Relaxed structures from a DFT study of Ruddlesden-Popper Sr3Ti2O7 with 1 K for Sr and 1 Ta for Ti in 2 formula units; lowest arrangement found, stress-free

They can include metastable forms, forms that only their symmetry keeps from distorting, and reference structures, such as a clean host or a free molecule. Many lattices were held, and may come from another functional. Learned potentials proposed many of the starting structures, and made any amorphous part.

A crystal, started in the Ruddlesden–Popper n = 2 structure (KSr5TaTi3O14), loosely relaxed in PBEsol with the lattice free:
{"group": "Amm2", "cell": {"a": 5.535, "b": 5.541, "c": 20.427}, "sites": [["K", "2a", 0, 0, 0.312], ["O", "2a", 0, 0, 0.0008], ["O", "2a", 0, 0, 0.189], ["O", "2a", 0, 0, 0.8094], ["O", "2b", 0.5, 0, 0.3069], ["O", "2b", 0.5, 0, 0.5012], ["O", "2b", 0.5, 0, 0.6952], ["O", "8f", 0.2518, 0.2478, 0.5964], ["O", "8f", 0.2529, 0.2445, 0.9068], ["Sr", "2a", 0, 0, 0.503], ["Sr", "2a", 0, 0, 0.6852], ["Sr", "2b", 0.5, 0, 0.0032], ["Sr", "2b", 0.5, 0, 0.1842], ["Sr", "2b", 0.5, 0, 0.8149], ["Ta", "2b", 0.5, 0, 0.4025], ["Ti", "2a", 0, 0, 0.0974], ["Ti", "2a", 0, 0, 0.9009], ["Ti", "2b", 0.5, 0, 0.5999]]}

A crystal, started in the Ruddlesden–Popper n = 2 structure (KSr5TaTi3O14), loosely relaxed in PBEsol with the lattice free:
{"group": "C2", "cell": {"a": 5.493, "b": 20.759, "c": 5.495, "beta": 90.02}, "sites": [["K", "2a", 0, 0.6809, 0], ["O", "2a", 0, 0.1861, 0], ["O", "2a", 0, 0.8043, 0], ["O", "2a", 0, 0.9938, 0], ["O", "2b", 0, 0.3004, 0.5], ["O", "2b", 0, 0.4906, 0.5], ["O", "2b", 0, 0.6858, 0.5], ["O", "4c", 0.2065, 0.3985, 0.2095], ["O", "4c", 0.2096, 0.8981, 0.2936], ["O", "4c", 0.2441, 0.0879, 0.7438], ["O", "4c", 0.2485, 0.0879, 0.2519], ["Sr", "2a", 0, 0.3056, 0], ["Sr", "2a", 0, 0.5038, 0], ["Sr", "2b", 0, 0.0019, 0.5], ["Sr", "2b", 0, 0.1787, 0.5], ["Sr", "2b", 0, 0.8053, 0.5], ["Ta", "2a", 0, 0.8995, 0], ["Ti", "2a", 0, 0.0974, 0], ["Ti", "2b", 0, 0.4009, 0.5], ["Ti", "2b", 0, 0.5972, 0.5]]}

A crystal, started in the Ruddlesden–Popper n = 2 structure (KSr5TaTi3O14), loosely relaxed in PBEsol with the lattice free:
{"group": "C2", "cell": {"a": 5.505, "b": 20.7, "c": 5.501, "beta": 90.03}, "sites": [["K", "2a", 0, 0.3092, 0], ["O", "2a", 0, 0.184, 0], ["O", "2a", 0, 0.8055, 0], ["O", "2a", 0, 0.999, 0], ["O", "2b", 0, 0.3044, 0.5], ["O", "2b", 0, 0.498, 0.5], ["O", "2b", 0, 0.6913, 0.5], ["O", "4c", 0.208, 0.5927, 0.2084], ["O", "4c", 0.2084, 0.093, 0.292], ["O", "4c", 0.2444, 0.903, 0.7433], ["O", "4c", 0.2487, 0.903, 0.2525], ["Sr", "2a", 0, 0.4873, 0], ["Sr", "2a", 0, 0.6858, 0], ["Sr", "2b", 0, 0.1853, 0.5], ["Sr", "2b", 0, 0.8142, 0.5], ["Sr", "2b", 0, 0.9896, 0.5], ["Ta", "2b", 0, 0.5914, 0.5], ["Ti", "2a", 0, 0.0917, 0], ["Ti", "2a", 0, 0.8952, 0], ["Ti", "2b", 0, 0.3933, 0.5]]}

A crystal, started in the Ruddlesden–Popper n = 2 structure (KSr5TaTi3O14), loosely relaxed in PBEsol with the lattice free:
{"group": "Pm", "cell": {"a": 5.544, "b": 5.531, "c": 10.614, "beta": 104.94}, "sites": [["K", "1b", 0.3137, 0.5, 0.626], ["O", "1a", 0.3217, 0, 0.6149], ["O", "1a", 0.4837, 0, 0.0034], ["O", "1a", 0.7142, 0, 0.3922], ["O", "1b", 0.0204, 0.5, 0.0054], ["O", "1b", 0.1634, 0.5, 0.3776], ["O", "1b", 0.8035, 0.5, 0.6175], ["O", "2c", 0.1516, 0.2447, 0.8094], ["O", "2c", 0.3521, 0.2507, 0.204], ["O", "2c", 0.6628, 0.2456, 0.8179], ["O", "2c", 0.8447, 0.2496, 0.1876], ["Sr", "1a", 0.1833, 0, 0.3749], ["Sr", "1a", 0.816, 0, 0.6356], ["Sr", "1a", 0.9944, 0, 0.9873], ["Sr", "1b", 0.4893, 0.5, 0.9817], ["Sr", "1b", 0.697, 0.5, 0.376], ["Ta", "1a", 0.5961, 0, 0.1917], ["Ti", "1a", 0.3962, 0, 0.7939], ["Ti", "1b", 0.0977, 0.5, 0.1928], ["Ti", "1b", 0.8989, 0.5, 0.7982]]}

A crystal, started in the Ruddlesden–Popper n = 2 structure (KSr5TaTi3O14), relaxed in PBEsol with the lattice free:
{"group": "Amm2", "cell": {"a": 5.536, "b": 5.532, "c": 20.46}, "sites": [["K", "2a", 0, 0, 0.186], ["O", "2a", 0, 0, 0.3082], ["O", "2a", 0, 0, 0.4981], ["O", "2a", 0, 0, 0.6916], ["O", "2b", 0.5, 0, 0.1893], ["O", "2b", 0.5, 0, 0.804], ["O", "2b", 0.5, 0, 0.9965], ["O", "8f", 0.25, 0.2499, 0.9021], ["O", "8f", 0.2559, 0.2478, 0.5918], ["Sr", "2a", 0, 0, 0.8144], ["Sr", "2a", 0, 0, 0.9957], ["Sr", "2b", 0.5, 0, 0.3138], ["Sr", "2b", 0.5, 0, 0.4954], ["Sr", "2b", 0.5, 0, 0.685], ["Ta", "2a", 0, 0, 0.5959], ["Ti", "2a", 0, 0, 0.3981], ["Ti", "2b", 0.5, 0, 0.0988], ["Ti", "2b", 0.5, 0, 0.9026]]}

A crystal, started in the Ruddlesden–Popper n = 2 structure (KSr5TaTi3O14), relaxed in r2SCAN+rVV10 with the lattice free:
{"group": "Amm2", "cell": {"a": 5.54, "b": 5.535, "c": 20.513}, "sites": [["K", "2a", 0, 0, 0.186], ["O", "2a", 0, 0, 0.3084], ["O", "2a", 0, 0, 0.4983], ["O", "2a", 0, 0, 0.6912], ["O", "2b", 0.5, 0, 0.189], ["O", "2b", 0.5, 0, 0.8042], ["O", "2b", 0.5, 0, 0.9966], ["O", "8f", 0.25, 0.2499, 0.9023], ["O", "8f", 0.2555, 0.2477, 0.5918], ["Sr", "2a", 0, 0, 0.814], ["Sr", "2a", 0, 0, 0.9959], ["Sr", "2b", 0.5, 0, 0.3134], ["Sr", "2b", 0.5, 0, 0.4953], ["Sr", "2b", 0.5, 0, 0.6851], ["Ta", "2a", 0, 0, 0.5958], ["Ti", "2a", 0, 0, 0.3982], ["Ti", "2b", 0.5, 0, 0.0986], ["Ti", "2b", 0.5, 0, 0.9028]]}

A crystal, started in the Ruddlesden–Popper n = 2 structure (KSr5TaTi3O14), relaxed in LDA with the lattice free:
{"group": "C2", "cell": {"a": 5.472, "b": 20.294, "c": 5.478, "beta": 90.02}, "sites": [["K", "2b", 0, 0.8137, 0.5], ["O", "2a", 0, 0.0031, 0], ["O", "2a", 0, 0.1958, 0], ["O", "2a", 0, 0.8104, 0], ["O", "2b", 0, 0.308, 0.5], ["O", "2b", 0, 0.5022, 0.5], ["O", "2b", 0, 0.6922, 0.5], ["O", "4c", 0.2275, 0.4077, 0.2235], ["O", "4c", 0.2312, 0.9089, 0.2645], ["O", "4c", 0.2448, 0.0977, 0.745], ["O", "4c", 0.2451, 0.5979, 0.7551], ["Sr", "2a", 0, 0.3144, 0], ["Sr", "2a", 0, 0.505, 0], ["Sr", "2a", 0, 0.6866, 0], ["Sr", "2b", 0, 0.0047, 0.5], ["Sr", "2b", 0, 0.1857, 0.5], ["Ta", "2b", 0, 0.404, 0.5], ["Ti", "2a", 0, 0.0975, 0], ["Ti", "2a", 0, 0.9015, 0], ["Ti", "2b", 0, 0.6018, 0.5]]}
